Relaxed surfaces of SBF7 (Pnma)

Miller indices refer to the conventional cell with roughly a = 9.3 Å, b = 5.6 Å, c = 8.9 Å. A slab's termination, or an adsorbate's site, needn't be the most stable one. Unless it was free, the lattice is the bulk crystal's, which may come from another functional.

A (101) slab (8 B, 56 F and 8 S atoms), relaxed in r2SCAN:
72
Lattice="5.68 0 0 0 12.9948 0 0 0 27.2115" pbc="T T F"
F 1.42 9.517 6.81
F 0.277 11.049 8.044
F 2.563 11.049 8.044
F 3.117 8.295 8.347
F 5.403 8.295 8.347
S 1.42 10.043 8.26
F 1.42 2.71 8.553
F 0.277 5.173 8.702
F 2.563 5.173 8.702
B 4.26 8.422 9.172
F 0.28 0.842 9.273
F 2.56 0.842 9.273
B 1.42 1.648 9.471
S 1.42 4.917 9.697
F 4.26 9.668 9.772
F 4.26 3.402 10.005
F 4.26 7.414 10.141
F 1.42 6.323 10.302
F 4.26 12.214 10.376
F 1.42 11.092 10.5
F 1.42 2.149 10.762
S 4.26 0.61 11.011
F 1.42 8.858 10.969
B 4.26 3.909 11.29
F 3.117 4.713 11.491
F 5.403 4.713 11.491
B 1.42 10.124 11.529
F 3.119 0.335 12.005
F 5.401 0.335 12.005
F 4.26 2.859 12.227
F 0.277 10.296 12.331
F 2.563 10.296 12.331
S 4.26 8.493 12.504
F 3.117 7.492 12.72
F 5.403 7.492 12.72
F 1.42 2.69 13.295
F 4.26 9.066 13.916
F 0.277 4.264 14.491
F 2.563 4.264 14.491
S 1.42 3.263 14.707
F 3.117 1.46 14.881
F 5.403 1.46 14.881
F 1.42 8.897 14.985
F 0.279 11.421 15.207
F 2.561 11.421 15.207
B 4.26 1.632 15.683
F 0.277 7.043 15.72
F 2.563 7.043 15.72
B 1.42 7.847 15.922
F 4.26 2.898 16.242
S 1.42 11.146 16.201
F 4.26 9.607 16.449
F 4.26 0.664 16.712
F 1.42 12.537 16.835
F 4.26 5.433 16.909
F 1.42 4.342 17.071
F 1.42 8.354 17.206
F 1.42 2.088 17.44
S 4.26 6.84 17.514
B 4.26 10.108 17.741
F 3.12 10.914 17.939
F 5.4 10.914 17.939
B 1.42 3.334 18.039
F 3.117 6.583 18.509
F 5.403 6.583 18.509
F 4.26 9.046 18.659
F 0.277 3.461 18.865
F 2.563 3.461 18.865
S 4.26 1.713 18.952
F 3.117 0.707 19.167
F 5.403 0.707 19.167
F 4.26 2.239 20.401

A (001) slab (8 B, 56 F and 8 S atoms), relaxed in r2SCAN:
72
Lattice="5.68 0 0 0 9.4051 0 0 0 31.9587" pbc="T T F"
F 4.26 2.215 6.724
F 0.281 4.083 7.147
F 2.559 4.083 7.147
B 1.42 4.535 7.852
F 1.42 5.932 7.923
S 4.26 2.76 8.162
F 3.121 1.845 8.662
F 5.399 1.845 8.662
F 1.42 3.995 9.126
F 4.26 5.424 9.421
F 0.278 7.591 9.779
F 2.562 7.591 9.779
S 1.42 6.705 10.303
F 4.26 3.464 10.594
B 4.26 4.869 10.686
F 1.42 2.571 11.287
F 3.118 5.291 11.4
F 5.402 5.291 11.4
F 3.116 0.593 11.573
F 5.404 0.593 11.573
F 1.42 7.266 11.726
B 4.26 0.16 12.276
F 4.26 8.16 12.35
S 1.42 2.011 12.707
F 0.277 2.889 13.234
F 2.563 2.889 13.234
F 4.26 0.698 13.551
F 1.42 8.698 13.924
F 3.117 6.5 14.24
F 5.403 6.5 14.24
S 4.26 7.377 14.77
F 1.42 1.232 15.132
B 1.42 9.232 15.2
F 4.26 2.109 15.77
F 0.276 8.796 15.901
F 2.564 8.796 15.901
F 0.276 4.093 16.058
F 2.564 4.093 16.058
F 4.26 6.811 16.189
B 1.42 4.529 16.758
F 1.42 5.934 16.827
S 4.26 2.674 17.189
F 3.117 1.798 17.719
F 5.403 1.798 17.719
F 1.42 3.996 18.035
F 4.26 5.401 18.408
F 0.277 7.592 18.724
F 2.563 7.592 18.724
S 1.42 6.713 19.252
F 4.26 3.457 19.609
B 4.26 4.862 19.683
F 1.42 2.563 20.233
F 3.116 5.296 20.385
F 5.404 5.296 20.385
F 3.118 0.588 20.559
F 5.402 0.588 20.559
F 1.42 7.274 20.671
B 4.26 0.167 21.273
F 4.26 8.166 21.365
S 1.42 2.002 21.656
F 0.278 2.888 22.18
F 2.562 2.888 22.18
F 4.26 0.722 22.538
F 1.42 8.698 22.832
F 3.121 6.548 23.297
F 5.399 6.548 23.297
S 4.26 7.463 23.797
F 1.42 1.229 24.036
B 1.42 9.238 24.107
F 0.281 8.786 24.812
F 2.559 8.786 24.812
F 4.26 6.917 25.235

A (102) slab (12 B, 84 F and 12 S atoms), relaxed in r2SCAN with the first 59 atoms held:
108
Lattice="5.68 0 0 0 20.8382 0 0 0 28.8339" pbc="T T F"
F 1.42 19.415 11.33
B 1.42 11.183 11.39
F 4.26 8.572 11.533
F 0.277 14.797 11.843
F 2.563 14.797 11.843
B 1.42 6.265 12.001
F 3.117 3.388 12.315
F 5.403 3.388 12.315
S 4.26 4.408 12.416
F 3.116 17.751 12.449
F 5.404 17.751 12.449
F 4.26 12.675 12.499
S 4.26 9.691 12.571
S 1.42 14.233 12.699
F 0.276 6.174 12.821
F 2.564 6.174 12.821
F 1.42 11.25 12.771
S 1.42 19.517 12.854
F 0.277 20.536 12.955
F 2.563 20.536 12.955
B 4.26 17.659 13.269
F 3.117 9.128 13.427
F 5.403 9.128 13.427
F 1.42 15.353 13.737
F 4.26 4.51 13.94
B 4.26 12.741 13.88
F 4.26 16.421 13.936
F 4.26 18.691 14.191
F 3.116 13.436 14.326
F 5.404 13.436 14.326
F 4.26 11.443 14.423
F 1.42 3.991 14.894
F 0.276 1.999 14.991
F 2.564 1.999 14.991
F 1.42 17.582 15.126
B 1.42 2.693 15.437
F 1.42 10.925 15.378
F 1.42 19.852 15.381
F 4.26 0.082 15.58
F 0.277 6.307 15.89
F 2.563 6.307 15.89
B 1.42 18.614 16.048
F 3.117 15.737 16.362
F 5.403 15.737 16.362
F 4.26 4.185 16.546
F 3.116 9.261 16.496
F 5.404 9.261 16.496
S 4.26 16.756 16.463
S 4.26 1.202 16.618
S 1.42 5.743 16.746
F 1.42 2.76 16.819
S 1.42 11.027 16.901
F 0.276 18.522 16.868
F 2.564 18.522 16.868
F 0.277 12.047 17.002
F 2.563 12.047 17.002
B 4.26 9.17 17.316
F 3.117 0.638 17.474
F 5.403 0.638 17.474
F 1.42 0.152 6.84
F 0.281 18.989 6.953
F 2.559 18.989 6.953
F 1.42 7.127 7.316
F 4.26 17.131 7.388
B 1.42 19.706 7.388
F 0.277 2.462 7.777
F 2.563 2.462 7.777
F 4.26 0.361 8.416
F 3.117 5.495 8.399
F 5.403 5.495 8.399
S 4.26 18.252 8.442
S 1.42 1.897 8.634
F 1.42 19.779 8.77
S 1.42 7.187 8.856
F 0.277 8.21 8.958
F 2.563 8.21 8.958
B 4.26 5.361 9.223
F 3.121 17.647 9.292
F 5.399 17.647 9.292
F 1.42 3.023 9.669
B 4.26 0.412 9.796
F 4.26 4.103 9.834
F 4.26 6.361 10.176
F 3.117 1.1 10.256
F 5.403 1.1 10.256
F 4.26 19.942 10.324
F 0.279 10.484 10.948
F 2.561 10.484 10.948
F 1.42 12.49 10.867
F 1.42 5.237 11.074
F 1.42 7.504 11.326
F 1.42 6.863 17.783
B 4.26 4.244 17.931
F 4.26 7.936 17.99
F 4.26 16.839 17.997
F 4.26 10.209 18.231
F 4.26 2.937 18.446
F 3.118 4.943 18.369
F 5.402 4.943 18.369
F 1.42 9.07 19.106
F 1.42 11.333 19.384
B 1.42 10.092 20.039
F 3.119 7.285 20.41
F 5.401 7.285 20.41
S 4.26 8.318 20.483
F 0.281 9.979 20.864
F 2.56 9.979 20.864
F 4.26 8.425 22.019

A (302) slab (20 B, 140 F and 20 S atoms), relaxed in r2SCAN with the first 114 atoms held:
180
Lattice="5.68 0 0 0 32.8252 0 0 0 30.9285" pbc="T T F"
F 3.116 16.947 11.163
F 5.404 16.947 11.163
B 1.42 32.21 11.299
F 1.42 5.104 11.938
B 4.26 17.272 11.922
F 0.277 14.078 12.093
F 2.563 14.078 12.093
F 1.42 24.188 12.08
F 0.276 32.535 12.058
F 2.564 32.535 12.058
F 4.26 18.624 12.215
F 4.26 21.248 12.324
B 4.26 26.033 12.31
F 1.42 11.572 12.368
F 3.116 26.857 12.354
F 5.404 26.857 12.354
S 4.26 30.799 12.576
F 1.42 20.221 12.677
S 4.26 22.734 12.675
F 0.277 6.881 12.799
F 2.563 6.881 12.799
F 3.117 29.863 12.991
F 5.403 29.863 12.991
S 1.42 14.01 13.115
F 4.26 16.523 13.113
S 1.42 5.945 13.214
F 0.276 9.887 13.436
F 2.564 9.887 13.436
F 4.26 25.171 13.422
B 1.42 10.711 13.48
F 1.42 15.496 13.466
F 1.42 18.12 13.575
F 3.116 4.208 13.732
F 5.404 4.208 13.732
F 4.26 12.555 13.71
F 3.117 22.666 13.697
F 5.403 22.666 13.697
B 1.42 19.472 13.868
F 4.26 31.639 13.851
B 4.26 4.533 14.491
F 1.42 25.191 14.508
F 1.42 11.45 14.65
F 0.276 19.797 14.627
F 2.564 19.797 14.627
F 0.277 1.34 14.662
F 2.563 1.34 14.662
F 4.26 5.885 14.784
F 4.26 8.509 14.893
B 4.26 13.295 14.879
F 3.116 14.119 14.924
F 5.404 14.119 14.924
F 1.42 31.659 14.938
S 4.26 18.061 15.145
F 1.42 7.482 15.247
S 4.26 9.996 15.244
F 0.277 26.968 15.368
F 2.563 26.968 15.368
F 3.117 17.124 15.561
F 5.403 17.124 15.561
S 1.42 1.271 15.684
F 4.26 3.785 15.682
S 1.42 26.032 15.783
F 1.42 2.758 16.036
F 4.26 12.433 15.991
F 0.276 29.973 16.005
F 2.564 29.973 16.005
B 1.42 30.798 16.05
F 1.42 5.382 16.145
F 3.117 9.927 16.266
F 5.403 9.927 16.266
F 3.116 24.295 16.301
F 5.404 24.295 16.301
F 4.26 32.642 16.279
B 1.42 6.734 16.438
F 4.26 18.901 16.421
F 1.42 12.453 17.077
B 4.26 24.62 17.06
F 0.276 7.059 17.196
F 2.564 7.059 17.196
F 0.277 21.427 17.231
F 2.563 21.427 17.231
F 1.42 31.537 17.219
B 4.26 0.556 17.448
F 4.26 25.972 17.353
F 3.116 1.381 17.493
F 5.404 1.381 17.493
F 1.42 18.921 17.507
F 4.26 28.596 17.462
S 4.26 5.323 17.715
F 1.42 27.569 17.816
S 4.26 30.083 17.813
F 0.277 14.23 17.937
F 2.563 14.23 17.937
F 3.117 4.386 18.13
F 5.403 4.386 18.13
S 1.42 21.358 18.254
F 4.26 23.872 18.251
S 1.42 13.293 18.352
F 0.276 17.235 18.574
F 2.564 17.235 18.574
B 1.42 18.06 18.619
F 1.42 22.845 18.605
F 4.26 32.52 18.56
F 1.42 25.469 18.714
F 4.26 19.904 18.848
F 3.117 30.014 18.836
F 5.403 30.014 18.836
F 3.116 11.557 18.871
F 5.404 11.557 18.871
F 4.26 6.163 18.99
B 1.42 26.821 19.007
B 4.26 11.882 19.629
F 0.276 27.146 19.766
F 2.564 27.146 19.766
F 1.42 30.644 6.801
F 0.28 6.71 6.968
F 2.56 6.71 6.968
F 1.42 4.272 7.266
F 0.278 32.397 7.696
F 2.562 32.397 7.696
S 1.42 6.625 8.006
S 1.42 31.454 8.113
F 0.28 2.56 8.31
F 2.56 2.56 8.31
F 1.42 8.13 8.332
B 1.42 3.386 8.361
F 4.26 5.164 8.515
F 3.117 29.767 8.545
F 5.403 29.767 8.545
B 4.26 30.056 9.329
F 1.42 17.839 9.406
F 1.42 4.116 9.539
F 0.277 26.766 9.52
F 2.563 26.766 9.52
F 4.26 1.17 9.728
B 4.26 5.921 9.668
F 3.119 6.758 9.691
F 5.401 6.758 9.691
F 4.26 31.398 9.664
F 1.42 24.308 9.809
F 1.42 0.13 10.101
S 4.26 2.657 10.085
F 0.277 19.604 10.275
F 2.563 19.604 10.275
S 1.42 26.702 10.545
F 4.26 29.264 10.479
S 1.42 18.67 10.703
F 4.26 5.098 10.801
F 0.279 22.614 10.882
F 2.561 22.614 10.882
B 1.42 23.441 10.914
F 1.42 28.198 10.873
F 1.42 30.859 11
F 3.118 2.58 11.11
F 5.402 2.58 11.11
F 4.26 25.295 11.141
F 1.42 18.798 19.787
F 4.26 13.238 19.927
F 4.26 15.885 20.045
B 4.26 20.652 20.014
F 3.119 21.482 20.041
F 5.401 21.482 20.041
S 4.26 25.412 20.228
S 4.26 17.378 20.379
F 1.42 14.799 20.468
F 3.117 24.479 20.654
F 5.403 24.479 20.654
F 4.26 11.151 20.84
F 4.26 19.792 21.12
F 1.42 12.65 21.253
F 3.117 17.312 21.404
F 5.403 17.312 21.404
F 4.26 26.242 21.526
B 1.42 13.984 21.602
F 0.278 14.268 22.394
F 2.562 14.268 22.394
S 4.26 12.596 22.777
F 3.118 11.643 23.189
F 5.402 11.643 23.189
F 4.26 13.376 24.112
